Relaxed surfaces of Sc15C19 (P4/mnc)

Miller indices refer to the conventional cell with roughly a = 7.5 Å, c = 14.6 Å. A slab's termination, or an adsorbate's site, needn't be the most stable one. Unless it was free, the lattice is the bulk crystal's, which may come from another functional.

A (100) slab with C10Sc8 beyond the crystal's formula (67 C and 53 Sc atoms), relaxed in r2SCAN:
120
Lattice="7.541 0 0 0 14.5833 0 0 0 28.5909" pbc="T T F"
Sc 1.258 0 7.592
C 6.829 0 8.212
C 0.845 4.98 8.164
C 0.845 9.603 8.164
C 1.248 3.771 8.331
C 1.248 10.812 8.331
Sc 6.799 2.264 8.492
Sc 0.857 7.292 8.473
Sc 6.799 12.319 8.492
C 4.539 2.39 9.006
C 3.017 7.292 9.048
C 4.539 12.194 9.006
Sc 4.579 0 9.119
Sc 3.069 5.167 9.064
Sc 3.069 9.416 9.064
C 2.263 0 9.429
C 4.895 3.618 9.363
C 4.895 10.965 9.363
Sc 2.178 2.167 9.755
Sc 2.178 12.417 9.755
C 5.229 4.813 9.853
C 5.229 9.77 9.853
Sc 5.243 7.292 9.983
C 7.495 7.292 10.441
C 7.533 2.335 10.512
Sc 7.532 4.876 10.514
Sc 7.532 9.707 10.514
C 7.533 12.248 10.512
Sc 7.535 0 10.554
C 5.243 0 11.242
Sc 5.386 2.169 11.277
C 2.288 4.903 11.269
Sc 2.212 7.292 11.291
C 2.288 9.681 11.269
Sc 5.386 12.414 11.277
C 2.609 3.661 11.661
C 2.609 10.922 11.661
C 3.033 2.428 11.966
C 4.564 7.292 12.036
C 3.033 12.156 11.966
Sc 3.088 0 12.125
Sc 4.507 5.141 12.186
Sc 4.507 9.442 12.186
Sc 0.748 2.14 12.672
Sc 0.748 12.443 12.672
C 0.791 0 12.754
C 6.835 4.853 12.811
Sc 6.837 7.292 12.794
C 6.835 9.73 12.811
C 6.401 3.638 13.152
C 6.401 10.946 13.152
C 1.488 7.292 13.514
Sc 5.999 0 13.603
C 6.061 2.416 13.572
Sc 1.617 5.149 13.554
Sc 1.617 9.434 13.554
C 6.061 12.167 13.572
C 3.771 0 14.295
Sc 3.771 2.443 14.295
C 3.771 4.931 14.295
Sc 3.771 7.292 14.295
C 3.771 9.652 14.295
Sc 3.771 12.14 14.295
Sc 1.542 0 14.988
C 1.48 2.416 15.019
Sc 5.924 5.149 15.037
Sc 5.924 9.434 15.037
C 1.48 12.167 15.019
C 6.053 7.292 15.077
C 1.14 3.638 15.439
C 1.14 10.946 15.439
C 6.75 0 15.837
C 0.706 4.853 15.78
Sc 0.704 7.292 15.797
C 0.706 9.73 15.78
Sc 6.793 2.14 15.919
Sc 6.793 12.443 15.919
Sc 3.034 5.141 16.405
Sc 3.034 9.442 16.405
Sc 4.453 0 16.466
C 4.508 2.428 16.625
C 2.977 7.292 16.554
C 4.508 12.156 16.625
C 4.932 3.661 16.93
C 4.932 10.922 16.93
C 2.298 0 17.349
Sc 2.155 2.169 17.314
C 5.253 4.903 17.322
Sc 5.329 7.292 17.3
C 5.253 9.681 17.322
Sc 2.155 12.414 17.314
Sc 0.006 0 18.037
C 0.009 2.335 18.079
Sc 0.009 4.876 18.077
C 0.046 7.292 18.15
Sc 0.009 9.707 18.077
C 0.009 12.248 18.079
Sc 2.298 7.292 18.608
C 2.312 4.813 18.738
C 2.312 9.77 18.738
Sc 5.364 2.167 18.836
Sc 5.364 12.417 18.836
C 5.278 0 19.162
C 2.646 3.618 19.228
C 2.646 10.965 19.228
Sc 2.962 0 19.472
Sc 4.472 5.167 19.527
C 4.524 7.292 19.543
Sc 4.472 9.416 19.527
C 3.003 2.39 19.585
C 3.003 12.194 19.585
Sc 0.742 2.264 20.099
Sc 6.684 7.292 20.118
Sc 0.742 12.319 20.099
C 6.293 3.771 20.26
C 6.293 10.812 20.26
C 0.712 0 20.379
C 6.696 4.98 20.427
C 6.696 9.603 20.427
Sc 6.283 0 20.999

A (100) slab with C7Sc beyond the crystal's formula (140 C and 106 Sc atoms), relaxed in r2SCAN:
246
Lattice="14.5833 0 0 0 15.0821 0 0 0 28.5909" pbc="T T F"
C 9.659 5.004 7.478
C 4.966 12.559 7.471
C 9.593 12.56 7.465
Sc 7.501 4.981 7.552
Sc 7.287 12.504 7.57
C 10.936 4.923 7.793
C 3.684 12.479 7.77
C 10.874 12.483 7.767
C 2.274 4.64 8.127
C 7.231 2.987 8.247
C 12.161 4.758 8.276
C 3.503 4.937 8.275
C 7.291 10.451 8.31
C 2.444 12.317 8.256
C 12.108 12.32 8.268
Sc 9.511 2.961 8.443
Sc 5.097 10.508 8.397
Sc 9.492 10.51 8.406
Sc 5.05 2.983 8.485
Sc 14.498 4.675 8.49
Sc -0.001 12.237 8.457
C 4.834 8.219 8.998
C 9.757 8.246 9.05
Sc 2.092 14.391 9.04
C 9.713 0.72 9.054
C 4.86 0.76 9.073
Sc 7.28 0.77 9.144
C 0.016 6.807 9.091
Sc 2.12 6.854 9.074
Sc 12.483 6.859 9.073
Sc 7.298 8.316 9.132
Sc 12.477 14.386 9.054
C 14.578 14.351 9.105
C 3.635 1.146 9.394
C 10.928 1.12 9.39
C 7.282 6.006 9.45
C 3.641 8.651 9.367
C 10.96 8.673 9.39
C 7.284 13.575 9.544
Sc 5.126 13.442 9.625
Sc 9.446 13.441 9.623
Sc 5.14 5.916 9.748
Sc 9.466 5.904 9.661
C 2.424 1.503 9.819
C 12.126 1.477 9.862
C 2.449 8.99 9.866
C 12.162 9.021 9.858
Sc 14.575 1.504 9.991
Sc 0.005 9.047 9.984
C 0.001 3.758 10.44
C 0.008 11.312 10.403
Sc 2.46 11.303 10.426
Sc 12.122 11.302 10.429
Sc 2.425 3.753 10.522
C 4.945 3.753 10.524
Sc 7.294 3.757 10.538
C 9.653 3.756 10.51
Sc 12.12 3.756 10.48
C 4.922 11.289 10.499
Sc 7.289 11.291 10.525
C 9.655 11.292 10.506
C 2.405 13.632 11.241
C 7.298 1.469 11.262
Sc 5.138 1.612 11.296
Sc 9.465 1.622 11.283
Sc 0.006 5.998 11.318
C 2.395 6.056 11.259
C 12.178 6.084 11.262
C 7.287 8.993 11.265
Sc 5.114 9.165 11.258
Sc 9.46 9.165 11.267
Sc 0 13.549 11.315
C 12.185 13.626 11.253
C 3.644 13.945 11.633
C 10.944 13.938 11.637
C 3.633 6.381 11.656
C 10.937 6.4 11.654
C 0 0.804 12.048
C 4.862 6.797 11.965
C 9.714 6.804 11.989
C 0.002 8.348 12.044
C 4.857 14.354 11.99
C 9.733 14.351 11.995
Sc 7.296 6.85 12.118
Sc 7.294 14.373 12.079
Sc 2.154 0.748 12.187
Sc 12.427 0.749 12.189
Sc 2.153 8.287 12.188
Sc 12.434 8.292 12.18
Sc 9.437 4.518 12.644
Sc 5.143 12.05 12.618
Sc 9.437 12.052 12.617
Sc 5.161 4.514 12.672
C 2.43 3.066 12.816
C 12.15 3.072 12.824
Sc 14.58 3.074 12.8
C 7.295 4.558 12.761
Sc 0.003 10.618 12.782
C 2.436 10.616 12.799
C 12.146 10.62 12.804
C 7.289 12.086 12.76
C 3.644 10.179 13.147
C 3.647 2.639 13.161
C 10.936 2.641 13.166
C 10.938 10.184 13.151
C 14.58 5.259 13.52
C 0.001 12.806 13.497
Sc 2.152 12.935 13.543
Sc 12.434 12.936 13.545
Sc 7.297 2.231 13.62
C 4.864 2.297 13.583
C 9.719 2.292 13.59
Sc 2.151 5.391 13.561
Sc 12.432 5.394 13.554
C 4.857 9.82 13.572
Sc 7.285 9.773 13.594
C 9.727 9.822 13.58
Sc 0 0 14.295
C 2.361 0.001 14.291
C 7.292 0 14.295
Sc 9.72 0.002 14.294
C 12.222 -0.001 14.3
Sc 0 7.541 14.295
C 2.361 7.538 14.295
Sc 4.851 7.541 14.297
C 7.292 7.541 14.295
Sc 9.733 7.541 14.294
C 12.222 7.544 14.296
Sc 4.863 15.08 14.297
Sc 2.149 2.146 15.046
Sc 12.431 2.147 15.048
C 4.856 5.26 15.01
Sc 7.298 5.309 14.997
C 9.726 5.263 15.019
Sc 2.151 9.688 15.036
Sc 12.432 9.691 15.03
C 4.864 12.79 15.001
C 9.719 12.786 15.008
Sc 7.286 12.851 14.971
C -0.001 2.276 15.094
C 0.003 9.823 15.07
C 3.645 4.898 15.44
C 10.939 4.903 15.444
C 3.648 12.441 15.425
C 10.936 12.443 15.43
C 7.294 2.996 15.831
C 2.437 4.462 15.787
C 12.147 4.466 15.792
Sc 14.58 4.465 15.809
C 7.288 10.524 15.83
Sc 0.003 12.008 15.791
C 2.434 12.01 15.767
C 12.153 12.016 15.775
Sc 5.146 10.564 15.946
Sc 9.423 10.568 15.919
Sc 5.146 3.031 15.974
Sc 9.44 3.032 15.973
Sc 2.15 6.79 16.411
Sc 12.43 6.795 16.403
Sc 2.157 14.333 16.402
Sc 12.429 14.334 16.404
Sc 7.289 0.709 16.512
C 14.581 6.734 16.547
Sc 7.287 8.232 16.473
C 0 14.278 16.543
C 4.851 0.731 16.596
C 9.727 0.728 16.601
C 4.87 8.278 16.602
C 9.722 8.285 16.626
C 3.646 8.682 16.937
C 10.95 8.701 16.935
C 3.64 1.144 16.954
C 10.939 1.137 16.958
C 12.178 1.45 17.35
Sc 0 1.533 17.276
C 2.398 1.456 17.338
Sc 5.123 5.917 17.324
Sc 9.469 5.917 17.333
C 7.296 6.089 17.326
C 2.405 8.998 17.329
C 12.189 9.027 17.332
Sc 14.578 9.084 17.273
Sc 5.118 13.46 17.308
Sc 9.445 13.47 17.295
C 7.285 13.613 17.329
C 4.929 3.79 18.085
Sc 7.295 3.791 18.066
C 9.662 3.793 18.092
Sc 2.464 11.326 18.111
C 4.93 11.326 18.081
Sc 7.29 11.325 18.053
C 9.638 11.33 18.067
Sc 12.158 11.329 18.069
Sc 2.462 3.78 18.162
Sc 12.123 3.779 18.165
C 14.576 3.77 18.188
C -0.001 11.324 18.151
Sc 14.578 6.035 18.607
Sc 0.008 13.578 18.6
C 2.421 6.061 18.733
C 12.134 6.092 18.725
C 2.458 13.605 18.729
Sc 9.443 9.166 18.843
C 12.159 13.58 18.772
Sc 5.118 9.178 18.93
C 7.3 1.507 19.047
Sc 5.137 1.641 18.968
Sc 9.457 1.64 18.966
C 7.301 9.076 19.141
C 3.623 6.409 19.201
C 10.942 6.431 19.224
C 10.948 13.936 19.197
C 3.655 13.962 19.201
Sc 7.303 14.312 19.447
C 0.005 0.731 19.486
Sc 2.106 0.696 19.537
C 4.827 6.836 19.541
Sc 7.285 6.766 19.459
Sc 2.1 8.223 19.518
Sc 12.463 8.228 19.517
C 14.568 8.276 19.5
C 9.723 14.322 19.518
C 4.87 14.362 19.537
Sc 12.491 0.691 19.551
C 9.749 6.863 19.593
Sc 0.001 2.846 20.134
Sc 0.086 10.407 20.101
Sc 5.072 12.121 20.148
Sc 9.533 12.099 20.106
Sc 5.091 4.572 20.185
Sc 9.487 4.574 20.193
C 2.475 2.762 20.323
C 12.14 2.765 20.335
C 7.293 4.631 20.281
C 11.081 10.145 20.316
C 2.423 10.324 20.315
C 7.353 12.095 20.344
C 12.309 10.442 20.464
C 3.709 2.599 20.824
C 10.899 2.604 20.821
C 3.648 10.159 20.798
Sc 7.296 2.578 21.021
Sc 7.083 10.101 21.039
C 4.99 2.522 21.126
C 9.617 2.523 21.12
C 4.925 10.078 21.113

A (100) slab with Sc6 beyond the crystal's formula (57 C and 51 Sc atoms), relaxed in r2SCAN:
108
Lattice="7.541 0 0 0 14.5833 0 0 0 26.9026" pbc="T T F"
Sc 0.859 7.292 7.697
Sc 6.728 3.009 7.771
Sc 6.728 11.574 7.771
C 4.514 2.277 8.114
C 4.514 12.307 8.114
Sc 3.066 5.189 8.249
C 2.97 7.292 8.185
Sc 3.066 9.395 8.249
Sc 4.367 0 8.333
C 4.684 3.552 8.497
C 4.684 11.032 8.497
C 5.298 4.718 8.869
C 5.298 9.865 8.869
C 2.26 0 8.955
Sc 2.202 2.145 8.952
Sc 2.202 12.439 8.952
Sc 5.256 7.292 9.129
C 0.006 2.389 9.58
C 7.519 7.292 9.601
C 0.006 12.194 9.58
Sc 0.07 0 9.743
Sc 0.008 4.955 9.815
Sc 0.008 9.628 9.815
C 5.286 0 10.365
Sc 5.392 2.142 10.406
C 2.302 4.902 10.407
C 2.302 9.681 10.407
Sc 5.392 12.441 10.406
Sc 2.25 7.292 10.496
C 2.613 3.661 10.833
C 2.613 10.923 10.833
C 3.033 2.422 11.139
C 3.033 12.161 11.139
C 4.566 7.292 11.173
Sc 3.064 0 11.263
Sc 4.501 5.125 11.335
Sc 4.501 9.458 11.335
Sc 0.749 2.139 11.849
Sc 0.749 12.445 11.849
C 0.759 0 11.918
C 6.827 4.854 11.983
Sc 6.824 7.292 11.985
C 6.827 9.729 11.983
C 6.386 3.629 12.302
C 6.386 10.955 12.302
Sc 6.007 0 12.749
C 6.068 2.393 12.709
Sc 1.628 5.141 12.721
C 1.497 7.292 12.677
Sc 1.628 9.442 12.721
C 6.068 12.19 12.709
C 3.771 0 13.451
Sc 3.771 2.412 13.451
C 3.771 4.942 13.451
Sc 3.771 7.292 13.451
C 3.771 9.641 13.451
Sc 3.771 12.171 13.451
Sc 1.534 0 14.154
C 1.473 2.393 14.193
Sc 5.913 5.141 14.181
C 6.044 7.292 14.226
Sc 5.913 9.442 14.181
C 1.473 12.19 14.193
C 1.155 3.629 14.601
C 1.155 10.955 14.601
C 0.714 4.854 14.92
Sc 0.717 7.292 14.917
C 0.714 9.729 14.92
C 6.782 0 14.984
Sc 6.792 2.139 15.054
Sc 6.792 12.445 15.054
Sc 4.477 0 15.64
Sc 3.04 5.125 15.568
Sc 3.04 9.458 15.568
C 2.975 7.292 15.73
C 4.508 2.422 15.764
C 4.508 12.161 15.764
C 4.928 3.661 16.069
C 4.928 10.923 16.069
Sc 5.291 7.292 16.406
C 2.255 0 16.537
Sc 2.149 2.142 16.496
C 5.239 4.902 16.496
C 5.239 9.681 16.496
Sc 2.149 12.441 16.496
Sc 7.533 4.955 17.088
Sc 7.533 9.628 17.088
Sc 7.471 0 17.16
C 7.535 2.389 17.323
C 0.022 7.292 17.301
C 7.535 12.194 17.323
Sc 2.285 7.292 17.773
C 5.281 0 17.947
Sc 5.339 2.145 17.951
C 2.243 4.718 18.034
C 2.243 9.865 18.034
Sc 5.339 12.439 17.951
C 2.857 3.552 18.405
C 2.857 11.032 18.405
Sc 3.174 0 18.57
Sc 4.475 5.189 18.654
C 4.571 7.292 18.718
Sc 4.475 9.395 18.654
C 3.027 2.277 18.789
C 3.027 12.307 18.789
Sc 0.813 3.009 19.132
Sc 0.813 11.574 19.132
Sc 6.682 7.292 19.206

A (100) slab with C14Sc8 beyond the crystal's formula (71 C and 53 Sc atoms), relaxed in r2SCAN:
124
Lattice="7.541 0 0 0 14.5833 0 0 0 28.5909" pbc="T T F"
C 2.54 4.979 7.466
C 2.54 9.604 7.466
Sc 2.591 7.292 7.566
C 2.612 3.699 7.769
C 2.612 10.885 7.769
C 2.764 2.463 8.269
C 4.636 7.292 8.322
C 2.764 12.121 8.269
Sc 4.585 5.096 8.404
Sc 4.585 9.487 8.404
Sc 2.844 0 8.459
C 0.733 0 9.115
Sc 0.693 2.104 9.051
C 6.84 4.837 9.05
Sc 6.779 7.292 9.144
C 6.84 9.747 9.05
Sc 0.693 12.48 9.051
C 6.417 3.634 9.391
C 6.417 10.95 9.391
C 1.525 7.292 9.545
Sc 1.65 5.132 9.616
Sc 1.65 9.452 9.616
C 6.064 2.436 9.865
C 6.064 12.147 9.865
Sc 6.033 0 9.984
C 3.769 0 10.41
Sc 3.78 2.466 10.427
Sc 3.78 12.118 10.427
C 3.793 4.923 10.511
Sc 3.791 7.292 10.525
C 3.793 9.661 10.511
Sc 1.535 0 11.316
C 1.46 2.398 11.253
Sc 5.914 5.121 11.269
C 6.087 7.292 11.277
Sc 5.914 9.462 11.269
C 1.46 12.185 11.253
C 1.142 3.637 11.636
C 1.142 10.946 11.636
C 6.731 0 12.047
C 0.728 4.844 11.997
C 0.728 9.739 11.997
Sc 0.706 7.292 12.081
Sc 6.788 2.155 12.183
Sc 6.788 12.428 12.183
Sc 3.029 5.147 12.621
Sc 3.029 9.436 12.621
Sc 4.463 0 12.783
C 4.464 2.433 12.809
C 2.991 7.292 12.767
C 4.464 12.151 12.809
C 4.894 3.641 13.158
C 4.894 10.942 13.158
C 2.28 0 13.508
Sc 2.144 2.153 13.548
Sc 2.144 12.43 13.548
C 5.255 4.85 13.587
Sc 5.309 7.292 13.609
C 5.255 9.733 13.587
Sc 0 0 14.295
C 0 2.359 14.295
Sc 0 4.86 14.295
C 0 7.292 14.295
Sc 0 9.723 14.295
C 0 12.225 14.295
Sc 5.397 2.153 15.043
C 2.286 4.85 15.004
Sc 2.233 7.292 14.982
C 2.286 9.733 15.004
Sc 5.397 12.43 15.043
C 5.261 0 15.083
C 2.647 3.641 15.433
C 2.647 10.942 15.433
Sc 3.078 0 15.807
C 3.077 2.433 15.782
C 4.55 7.292 15.824
C 3.077 12.151 15.782
Sc 4.512 5.147 15.97
Sc 4.512 9.436 15.97
Sc 0.753 2.155 16.408
Sc 0.753 12.428 16.408
C 0.81 0 16.544
Sc 6.835 7.292 16.509
C 6.813 4.844 16.594
C 6.813 9.739 16.594
C 6.399 3.637 16.955
C 6.399 10.946 16.955
Sc 6.006 0 17.275
C 6.081 2.398 17.338
Sc 1.627 5.121 17.322
C 1.454 7.292 17.314
Sc 1.627 9.462 17.322
C 6.081 12.185 17.338
C 3.749 4.923 18.079
Sc 3.75 7.292 18.066
C 3.749 9.661 18.079
C 3.772 0 18.181
Sc 3.761 2.466 18.164
Sc 3.761 12.118 18.164
Sc 1.508 0 18.607
C 1.477 2.436 18.725
C 1.477 12.147 18.725
Sc 5.891 5.132 18.975
C 6.016 7.292 19.046
Sc 5.891 9.452 18.975
C 1.124 3.634 19.2
C 1.124 10.95 19.2
Sc 0.762 7.292 19.447
C 6.808 0 19.476
Sc 6.848 2.104 19.54
C 0.702 4.837 19.541
C 0.702 9.747 19.541
Sc 6.848 12.48 19.54
Sc 4.697 0 20.131
Sc 2.956 5.096 20.187
Sc 2.956 9.487 20.187
C 4.777 2.463 20.322
C 2.905 7.292 20.269
C 4.777 12.121 20.322
C 4.929 3.699 20.822
C 4.929 10.885 20.822
Sc 4.95 7.292 21.025
C 5.001 4.979 21.125
C 5.001 9.604 21.125

A (100) slab with N added as an adsorbate (38 C, 1 N and 30 Sc atoms), relaxed in RPBE with the first 42 atoms held:
69
Lattice="7.6078 0 0 0 14.7594 0 0 0 23.3033" pbc="T T F"
C 6.61 0 6.284
Sc 6.718 2.105 6.296
Sc 6.718 12.654 6.296
C 4.533 2.481 6.916
C 4.533 12.278 6.916
Sc 4.546 0 7.073
C 4.903 3.731 7.279
C 4.903 11.029 7.279
Sc 2.298 2.155 7.74
Sc 2.298 12.605 7.74
C 2.387 0 7.812
C 5.392 4.834 7.841
C 5.392 9.925 7.841
Sc 5.554 7.38 7.989
C 0.079 2.43 8.287
C 0.079 12.33 8.287
Sc 0.045 0 8.361
C 7.589 7.38 8.617
Sc 7.577 4.953 8.665
Sc 7.577 9.806 8.665
Sc 5.465 2.222 9.119
Sc 5.465 12.538 9.119
C 5.343 0 9.227
C 2.247 4.991 9.39
Sc 2.153 7.38 9.448
C 2.247 9.769 9.39
C 2.607 3.746 9.686
C 2.607 11.013 9.686
C 3.074 2.485 9.92
C 4.556 7.38 9.941
C 3.074 12.274 9.92
Sc 3.099 0 9.953
Sc 4.539 5.227 10.161
Sc 4.539 9.532 10.161
Sc 0.735 2.153 10.642
Sc 0.735 12.607 10.642
C 0.753 0 10.863
C 6.878 4.894 10.884
Sc 6.903 7.38 10.851
C 6.878 9.865 10.884
C 6.411 3.634 11.117
C 6.411 11.126 11.117
Sc 5.946 0 11.368
C 6.076 2.388 11.401
C 6.093 12.379 11.387
C 1.529 7.377 11.579
Sc 1.629 5.185 11.675
Sc 1.631 9.579 11.673
Sc 3.743 2.705 12.12
Sc 3.753 12.047 12.133
N 3.87 0.666 12.32
Sc 3.845 7.377 12.45
C 3.894 14.131 12.355
C 3.875 4.997 12.522
C 3.877 9.747 12.527
Sc 1.779 14.744 12.789
C 1.502 12.179 12.948
C 1.526 2.563 12.953
C 6.191 7.373 12.993
Sc 6.105 5.236 13.065
Sc 6.109 9.518 13.061
C 1.069 3.674 13.526
C 1.061 11.068 13.527
Sc 0.732 7.38 13.749
C 0.718 4.926 13.898
C 0.721 9.811 13.902
Sc 2.898 5.284 14.522
C 2.796 7.371 14.544
Sc 2.899 9.464 14.523

A (100) slab with N added as an adsorbate (38 C, 1 N and 30 Sc atoms), relaxed in RPBE with the first 42 atoms held:
69
Lattice="7.6078 0 0 0 14.7594 0 0 0 23.3033" pbc="T T F"
C 6.61 0 6.284
Sc 6.718 2.105 6.296
Sc 6.718 12.654 6.296
C 4.533 2.481 6.916
C 4.533 12.278 6.916
Sc 4.546 0 7.073
C 4.903 3.731 7.279
C 4.903 11.029 7.279
Sc 2.298 2.155 7.74
Sc 2.298 12.605 7.74
C 2.387 0 7.812
C 5.392 4.834 7.841
C 5.392 9.925 7.841
Sc 5.554 7.38 7.989
C 0.079 2.43 8.287
C 0.079 12.33 8.287
Sc 0.045 0 8.361
C 7.589 7.38 8.617
Sc 7.577 4.953 8.665
Sc 7.577 9.806 8.665
Sc 5.465 2.222 9.119
Sc 5.465 12.538 9.119
C 5.343 0 9.227
C 2.247 4.991 9.39
Sc 2.153 7.38 9.448
C 2.247 9.769 9.39
C 2.607 3.746 9.686
C 2.607 11.013 9.686
C 3.074 2.485 9.92
C 4.556 7.38 9.941
C 3.074 12.274 9.92
Sc 3.099 0 9.953
Sc 4.539 5.227 10.161
Sc 4.539 9.532 10.161
Sc 0.735 2.153 10.642
Sc 0.735 12.607 10.642
C 0.753 0 10.863
C 6.878 4.894 10.884
Sc 6.903 7.38 10.851
C 6.878 9.865 10.884
C 6.411 3.634 11.117
C 6.411 11.126 11.117
Sc 5.944 0.002 11.363
C 6.052 2.39 11.401
C 6.046 12.374 11.376
C 1.534 7.38 11.574
Sc 1.667 5.164 11.696
Sc 1.646 9.608 11.681
C 3.787 0.09 12.196
Sc 3.77 2.413 12.151
Sc 3.804 12.219 12.284
C 3.874 4.928 12.508
Sc 3.857 7.373 12.481
C 3.837 9.825 12.454
Sc 1.753 0.009 12.813
C 1.522 12.195 12.904
C 1.567 2.532 12.952
C 6.187 7.358 13.001
Sc 6.095 5.224 13.071
Sc 6.148 9.579 13.121
C 1.083 3.637 13.517
C 1.073 11.102 13.512
N 4.365 10.604 13.595
Sc 0.742 7.371 13.741
C 0.718 4.885 13.884
C 0.73 9.852 13.909
Sc 2.904 5.238 14.511
C 2.823 7.325 14.508
Sc 2.888 9.482 14.568

A (100) slab with N added as an adsorbate (38 C, 1 N and 30 Sc atoms), relaxed in RPBE with the first 42 atoms held:
69
Lattice="7.6078 0 0 0 14.7594 0 0 0 23.3033" pbc="T T F"
C 6.61 0 6.284
Sc 6.718 2.105 6.296
Sc 6.718 12.654 6.296
C 4.533 2.481 6.916
C 4.533 12.278 6.916
Sc 4.546 0 7.073
C 4.903 3.731 7.279
C 4.903 11.029 7.279
Sc 2.298 2.155 7.74
Sc 2.298 12.605 7.74
C 2.387 0 7.812
C 5.392 4.834 7.841
C 5.392 9.925 7.841
Sc 5.554 7.38 7.989
C 0.079 2.43 8.287
C 0.079 12.33 8.287
Sc 0.045 0 8.361
C 7.589 7.38 8.617
Sc 7.577 4.953 8.665
Sc 7.577 9.806 8.665
Sc 5.465 2.222 9.119
Sc 5.465 12.538 9.119
C 5.343 0 9.227
C 2.247 4.991 9.39
Sc 2.153 7.38 9.448
C 2.247 9.769 9.39
C 2.607 3.746 9.686
C 2.607 11.013 9.686
C 3.074 2.485 9.92
C 4.556 7.38 9.941
C 3.074 12.274 9.92
Sc 3.099 0 9.953
Sc 4.539 5.227 10.161
Sc 4.539 9.532 10.161
Sc 0.735 2.153 10.642
Sc 0.735 12.607 10.642
C 0.753 0 10.863
C 6.878 4.894 10.884
Sc 6.903 7.38 10.851
C 6.878 9.865 10.884
C 6.411 3.634 11.117
C 6.411 11.126 11.117
Sc 5.976 -0.001 11.344
C 6.07 2.38 11.406
C 6.073 12.382 11.402
Sc 1.638 5.162 11.659
C 1.57 7.372 11.661
Sc 1.648 9.593 11.67
Sc 3.794 2.383 12.104
Sc 3.796 12.37 12.096
C 3.79 0.006 12.178
C 3.859 4.919 12.48
Sc 3.866 7.379 12.46
C 3.864 9.857 12.468
Sc 1.769 14.756 12.821
C 1.65 2.574 13.037
C 6.15 7.374 13.022
C 1.658 12.174 13.037
Sc 6.083 5.222 13.051
Sc 6.073 9.531 13.06
C 0.996 3.646 13.499
C 0.974 11.109 13.489
Sc 0.749 7.386 13.752
C 0.639 4.899 13.861
C 0.625 9.857 13.856
Sc 2.858 10.123 14.346
Sc 2.851 4.75 14.354
N 2.928 6.783 14.865
C 2.975 8.018 14.895

A (100) slab (38 C and 30 Sc atoms), relaxed in RPBE with the first 42 atoms held:
68
Lattice="7.6078 0 0 0 14.7594 0 0 0 23.3033" pbc="T T F"
C 6.61 0 6.284
Sc 6.718 2.105 6.296
Sc 6.718 12.654 6.296
C 4.533 2.481 6.916
C 4.533 12.278 6.916
Sc 4.546 0 7.073
C 4.903 3.731 7.279
C 4.903 11.029 7.279
Sc 2.298 2.155 7.74
Sc 2.298 12.605 7.74
C 2.387 0 7.812
C 5.392 4.834 7.841
C 5.392 9.925 7.841
Sc 5.554 7.38 7.989
C 0.079 2.43 8.287
C 0.079 12.33 8.287
Sc 0.045 0 8.361
C 7.589 7.38 8.617
Sc 7.577 4.953 8.665
Sc 7.577 9.806 8.665
Sc 5.465 2.222 9.119
Sc 5.465 12.538 9.119
C 5.343 0 9.227
C 2.247 4.991 9.39
Sc 2.153 7.38 9.448
C 2.247 9.769 9.39
C 2.607 3.746 9.686
C 2.607 11.013 9.686
C 3.074 2.485 9.92
C 4.556 7.38 9.941
C 3.074 12.274 9.92
Sc 3.099 0 9.953
Sc 4.539 5.227 10.161
Sc 4.539 9.532 10.161
Sc 0.735 2.153 10.642
Sc 0.735 12.607 10.642
C 0.753 0 10.863
C 6.878 4.894 10.884
Sc 6.903 7.38 10.851
C 6.878 9.865 10.884
C 6.411 3.634 11.117
C 6.411 11.126 11.117
Sc 5.957 0 11.356
C 6.051 2.388 11.413
C 6.052 12.371 11.413
C 1.54 7.38 11.577
Sc 1.662 5.158 11.685
Sc 1.663 9.602 11.685
Sc 3.772 2.427 12.139
Sc 3.772 12.333 12.139
C 3.785 0 12.187
Sc 3.849 7.379 12.444
C 3.882 4.949 12.517
C 3.882 9.809 12.517
Sc 1.75 0 12.815
C 1.589 2.545 12.962
C 6.191 7.38 12.992
C 1.589 12.215 12.962
Sc 6.102 5.226 13.063
Sc 6.103 9.535 13.062
C 1.099 3.648 13.524
C 1.1 11.111 13.525
Sc 0.742 7.38 13.731
C 0.729 4.897 13.887
C 0.73 9.862 13.888
Sc 2.913 5.273 14.508
C 2.806 7.379 14.52
Sc 2.914 9.484 14.509
